Relaxed crystal structures

CuWN2 (P63/mmc), relaxed in r2SCAN:
{"group": "P6_3/mmc", "cell": {"a": 2.939, "c": 12.124}, "sites": [["Cu", "2a", 0, 0, 0], ["W", "2c", "1/3", "2/3", 0.25], ["N", "4e", 0, 0, 0.1522]]}

La2WReN6 (R-3), relaxed in r2SCAN:
{"group": "R-3", "cell": {"a": 5.623, "c": 13.678}, "sites": [["W", "3a", 0, 0, 0], ["Re", "3b", 0, 0, 0.5], ["La", "6c", 0, 0, 0.25], ["N", "18f", 0.537, 0.9976, 0.2495]]}

La2WMoN6 (R3), relaxed in r2SCAN:
{"group": "R3", "cell": {"a": 5.698, "c": 14.02}, "sites": [["W", "3a", 0, 0, 0.013], ["Mo", "3a", 0, 0, 0.5146], ["La", "3a", 0, 0, 0.2616], ["La", "3a", 0, 0, 0.7605], ["N", "9b", 0.5484, -0.0009, 0.2405], ["N", "9b", 0.4479, -0.0009, 0.7399]]}

SrLaWReN6 (R3), relaxed in r2SCAN:
{"group": "R3", "cell": {"a": 5.673, "c": 13.953}, "sites": [["W", "3a", 0, 0, 0.013], ["Re", "3a", 0, 0, 0.5124], ["La", "3a", 0, 0, 0.2604], ["Sr", "3a", 0, 0, 0.7546], ["N", "9b", 0.5344, 0.9948, 0.2378], ["N", "9b", 0.4711, 0.003, 0.7391]]}

SrLa3W3ReN12 (R3), relaxed in r2SCAN:
{"group": "R3", "cell": {"a": 5.679, "c": 27.899}, "sites": [["W", "3a", 0, 0, 0.0065], ["Re", "3a", 0, 0, 0.2573], ["W", "3a", 0, 0, 0.5079], ["W", "3a", 0, 0, 0.7568], ["La", "3a", 0, 0, 0.1332], ["La", "3a", 0, 0, 0.3816], ["La", "3a", 0, 0, 0.6286], ["Sr", "3a", 0, 0, 0.878], ["N", "9b", 0.4557, -0.0019, 0.1206], ["N", "9b", 0.5451, -0.0015, 0.3698], ["N", "9b", 0.4603, 0.0067, 0.621], ["N", "9b", 0.5312, 0.9983, 0.8725]]}

SrLa2W2ReN9 (P3c1), relaxed in r2SCAN:
{"group": "P3c1", "cell": {"a": 5.676, "c": 13.925}, "sites": [["Re", "2a", 0, 0, 0.0146], ["W", "2b", "1/3", "2/3", 0.1799], ["W", "2c", "2/3", "1/3", 0.3486], ["La", "2a", 0, 0, 0.2657], ["Sr", "2b", "1/3", "2/3", 0.423], ["La", "2c", "2/3", "1/3", 0.0917], ["N", "6d", 0.5452, 0.0023, 0.2396], ["N", "6d", 0.2055, 0.327, 0.5749], ["N", "6d", 0.8668, 0.6686, 0.9105]]}

BaLaWReN6 (R3), relaxed in r2SCAN:
{"group": "R3", "cell": {"a": 5.748, "c": 14.244}, "sites": [["W", "3a", 0, 0, 0.013], ["Re", "3a", 0, 0, 0.5133], ["La", "3a", 0, 0, 0.2644], ["Ba", "3a", 0, 0, 0.7524], ["N", "9b", 0.5102, 0.9914, 0.2375], ["N", "9b", 0.4946, 0.0022, 0.7366]]}

BaLa3W3ReN12 (R3), relaxed in r2SCAN:
{"group": "R3", "cell": {"a": 5.714, "c": 28.083}, "sites": [["W", "3a", 0, 0, 0.0065], ["Re", "3a", 0, 0, 0.2578], ["W", "3a", 0, 0, 0.5071], ["W", "3a", 0, 0, 0.7557], ["La", "3a", 0, 0, 0.1328], ["La", "3a", 0, 0, 0.3813], ["La", "3a", 0, 0, 0.6288], ["Ba", "3a", 0, 0, 0.8765], ["N", "9b", 0.4581, 0.9982, 0.119], ["N", "9b", 0.5443, 0.9988, 0.369], ["N", "9b", 0.4646, 0.0102, 0.6216], ["N", "9b", 0.516, 0.9991, 0.8716]]}

SrLa2W2ReN9 (P-1), relaxed in r2SCAN:
{"group": "P-1", "cell": {"a": 8.569, "b": 8.387, "c": 7.71, "alpha": 89.18, "beta": 98.27, "gamma": 104}, "sites": [["La", "2i", 0.2092, 0.4159, 0.7578], ["La", "2i", 0.1662, 0.9055, 0.7343], ["Sr", "2i", 0.4922, 0.2435, 0.4864], ["W", "2i", 0.1837, 0.3976, 0.271], ["W", "2i", 0.1768, 0.9523, 0.2652], ["Re", "2i", 0.3909, 0.7324, 0.0469], ["N", "2i", 0.4185, 0.2143, 0.8133], ["N", "2i", 0.4075, 0.7342, 0.8216], ["N", "2i", 0.31, 0.4639, 0.478], ["N", "2i", 0.3027, 0.9387, 0.4703], ["N", "2i", 0.0251, 0.6016, 0.7158], ["N", "2i", 0.0314, 0.1426, 0.7057], ["N", "2i", 0.2757, 0.5194, 0.0788], ["N", "2i", 0.2513, 0.8682, 0.0669], ["N", "2i", 0.1689, 0.1729, 0.2387]]}

LaWN3 (P-1), no spin, relaxed in r2SCAN:
{"group": "P-1", "cell": {"a": 8.589, "b": 8.348, "c": 7.679, "alpha": 89.11, "beta": 98.45, "gamma": 103.96}, "sites": [["La", "2i", 0.2099, 0.4161, 0.7594], ["La", "2i", 0.17, 0.9077, 0.7287], ["La", "2i", 0.4864, 0.2444, 0.4834], ["W", "2i", 0.1836, 0.4008, 0.2697], ["W", "2i", 0.18, 0.9522, 0.2592], ["W", "2i", 0.3926, 0.7348, 0.047], ["N", "2i", 0.4163, 0.2173, 0.7937], ["N", "2i", 0.4088, 0.7331, 0.8146], ["N", "2i", 0.3171, 0.4738, 0.476], ["N", "2i", 0.3132, 0.9339, 0.4631], ["N", "2i", 0.0237, 0.6051, 0.7095], ["N", "2i", 0.0259, 0.1407, 0.7058], ["N", "2i", 0.2648, 0.5196, 0.0742], ["N", "2i", 0.2468, 0.8736, 0.0571], ["N", "2i", 0.1864, 0.1781, 0.2472]]}

La2WMoN6 (C2), relaxed in r2SCAN:
{"group": "C2", "cell": {"a": 10.83, "b": 10.125, "c": 6.318, "beta": 107.89}, "sites": [["La", "2a", 0, 0.9127, 0], ["La", "2b", 0, 0.0996, 0.5], ["La", "2a", 0, 0.3199, 0], ["La", "2b", 0, 0.6919, 0.5], ["W", "4c", 0.2911, 0.0953, -0.0027], ["Mo", "4c", 0.2905, 0.9172, 0.4977], ["N", "4c", 0.1143, 0.1187, 0.9038], ["N", "4c", 0.1153, 0.896, 0.4063], ["N", "4c", 0.3681, 0.2479, 0.107], ["N", "4c", 0.3649, 0.7658, 0.6028], ["N", "4c", 0.3496, 0.0278, 0.7557], ["N", "4c", 0.3481, 0.9846, 0.2524]]}

La2WMoN6 (Pc), relaxed in r2SCAN:
{"group": "Pc", "cell": {"a": 8.082, "b": 5.69, "c": 5.707, "beta": 90.16}, "sites": [["W", "2a", 0.987, 0.751, 0.026], ["Mo", "2a", 0.4855, 0.7515, 0.0327], ["La", "2a", 0.7399, 0.7492, 0.5244], ["La", "2a", 0.2389, 0.7492, 0.5234], ["N", "2a", 0.0341, 0.9757, 0.2592], ["N", "2a", 0.9855, 0.4756, 0.2096], ["N", "2a", 0.7606, 0.7998, 0.9837], ["N", "2a", 0.4847, 0.0287, 0.2006], ["N", "2a", 0.5335, 0.5311, 0.26], ["N", "2a", 0.2599, 0.7019, 0.9835]]}
